Relaxed surfaces of AlMn3Co4 (Im-3m)

Miller indices refer to the conventional cell with roughly a = 5.7 Å. A slab's termination, or an adsorbate's site, needn't be the most stable one. Unless it was free, the lattice is the bulk crystal's, which may come from another functional.

A (110) slab (3 Al, 12 Co and 9 Mn atoms, net moment 42.8 μB), relaxed in r2SCAN with the first 8 atoms held:
24
Lattice="4.9112 0 0 -1.6371 4.6303 0 0 0 24.3049" pbc="T T F"
Co 0.819 1.158 11.15
Mn 3.274 1.158 11.15
Mn 0 3.473 11.15
Co 2.456 3.473 11.15
Al 0 0 13.155
Co 2.456 0 13.155
Co -0.819 2.315 13.155
Mn 1.637 2.315 13.155
Co 0.806 1.14 7.057
Co 2.468 3.49 7.057
Mn 3.256 1.17 7.188
Mn 0.018 3.46 7.188
Mn 0 0 9.117
Al 1.637 2.315 9.133
Co 2.456 0 9.159
Co -0.819 2.315 9.159
Co 0.821 1.161 15.157
Mn 3.274 1.158 15.179
Mn 0 3.473 15.179
Co 2.453 3.469 15.157
Mn 0 0 17.129
Al 1.637 2.315 17.127
Co 2.456 0 17.214
Co -0.819 2.315 17.214

A (100) slab (4 Al, 16 Co and 12 Mn atoms, net moment 58.2 μB), relaxed in r2SCAN with the first 16 atoms held:
32
Lattice="5.6709 0 0 0 5.6709 0 0 0 24.2041" pbc="T T F"
Co 1.418 1.418 9.975
Co 4.253 1.418 9.975
Co 1.418 4.253 9.975
Co 4.253 4.253 9.975
Al 0 0 11.393
Mn 2.835 0 11.393
Mn 0 2.835 11.393
Mn 2.835 2.835 11.393
Co 1.418 1.418 12.811
Co 4.253 1.418 12.811
Co 1.418 4.253 12.811
Co 4.253 4.253 12.811
Mn 0 0 14.229
Mn 2.835 0 14.229
Mn 0 2.835 14.229
Al 2.835 2.835 14.229
Co 1.282 1.282 7.026
Co 4.389 1.282 7.026
Co 1.282 4.389 7.026
Co 4.389 4.389 7.026
Mn 2.835 0 8.538
Mn 0 2.835 8.538
Al 2.835 2.835 8.537
Mn 0 0 8.621
Co 1.414 1.414 15.678
Co 4.257 1.414 15.678
Co 1.414 4.257 15.678
Co 4.257 4.257 15.678
Al 0 0 17.006
Mn 2.835 0 17.09
Mn 0 2.835 17.09
Mn 2.835 2.835 17.095

A (310) slab (6 Al, 24 Co and 18 Mn atoms, net moment 88.7 μB), relaxed in r2SCAN with the first 16 atoms held:
48
Lattice="5.6709 0 0 -2.8355 8.9665 0 0 0 24.1432" pbc="T T F"
Mn 0 1.793 10.727
Al 2.835 1.793 10.727
Co -1.418 6.277 10.727
Co 1.418 6.277 10.727
Co 1.418 0 11.623
Co 4.253 0 11.623
Mn 0 4.483 11.623
Mn 2.835 4.483 11.623
Co 1.418 2.69 12.52
Co 4.253 2.69 12.52
Mn 0 7.173 12.52
Al 2.835 7.173 12.52
Mn 0 0.897 13.417
Mn 2.835 0.897 13.417
Co -1.418 5.38 13.417
Co 1.418 5.38 13.417
Mn 2.835 0.02 7.116
Co -1.43 4.851 7.092
Co 1.43 4.851 7.092
Al 0 0.004 7.245
Co -1.428 7.066 7.931
Co 1.428 7.066 7.931
Mn 0 2.764 7.951
Mn 2.835 2.784 7.958
Co 1.419 0.934 8.885
Co 4.252 0.934 8.885
Al 0 5.371 9.012
Mn 2.835 5.364 8.992
Co 1.414 3.585 9.819
Co 4.257 3.585 9.819
Mn 0 8.07 9.785
Mn 2.835 8.063 9.809
Al 0 3.571 14.319
Mn 2.835 3.575 14.331
Co -1.412 8.084 14.324
Co 1.412 8.084 14.324
Mn 2.835 6.297 15.134
Mn 0 6.292 15.172
Co 1.424 1.76 15.258
Co 4.247 1.76 15.258
Co -1.452 4.593 16.198
Co 1.452 4.593 16.198
Al 0 8.911 16.169
Mn 2.835 8.92 16.186
Mn 2.835 2.634 17.038
Mn 0 2.709 17.003
Co -1.475 6.862 17.008
Co 1.475 6.862 17.008

A (211) slab (5 Al, 20 Co and 15 Mn atoms, net moment 72.1 μB), relaxed in r2SCAN:
40
Lattice="4.9112 0 0 0 8.0199 0 0 0 25.8557" pbc="T T F"
Co 2.324 1.979 7.142
Mn 4.807 1.975 7.197
Co 0.792 4.058 8.226
Mn 3.244 4.015 8.301
Co 0.782 7.966 8.267
Al 3.227 7.998 8.331
Mn 1.597 2.01 9.43
Co 4.148 6.031 9.372
Co 4.052 2.004 9.466
Mn 1.656 6.019 9.515
Co 2.447 0.02 10.62
Mn 4.907 0 10.602
Al 0 4.019 10.604
Co 2.455 4.002 10.614
Co 0.811 2.013 11.77
Mn 3.266 2.01 11.781
Co 0.818 6.017 11.783
Mn 3.286 6.021 11.755
Al 1.637 0.007 12.928
Co 4.093 0.007 12.928
Mn 1.637 4.014 12.928
Co 4.093 4.016 12.928
Mn 0.008 2.01 14.074
Co 2.463 2.013 14.086
Co 2.456 6.017 14.072
Mn 4.899 6.021 14.101
Co 0.827 0.02 15.236
Co 0.819 4.002 15.241
Mn 3.279 0 15.253
Al 3.274 4.019 15.251
Mn 1.618 6.019 16.341
Mn 1.678 2.01 16.426
Co 4.133 2.004 16.39
Co 4.037 6.031 16.484
Al 0.048 7.998 17.525
Mn 0.03 4.015 17.555
Co 2.482 4.058 17.629
Co 2.492 7.966 17.589
Co 0.95 1.979 18.714
Mn 3.378 1.975 18.658
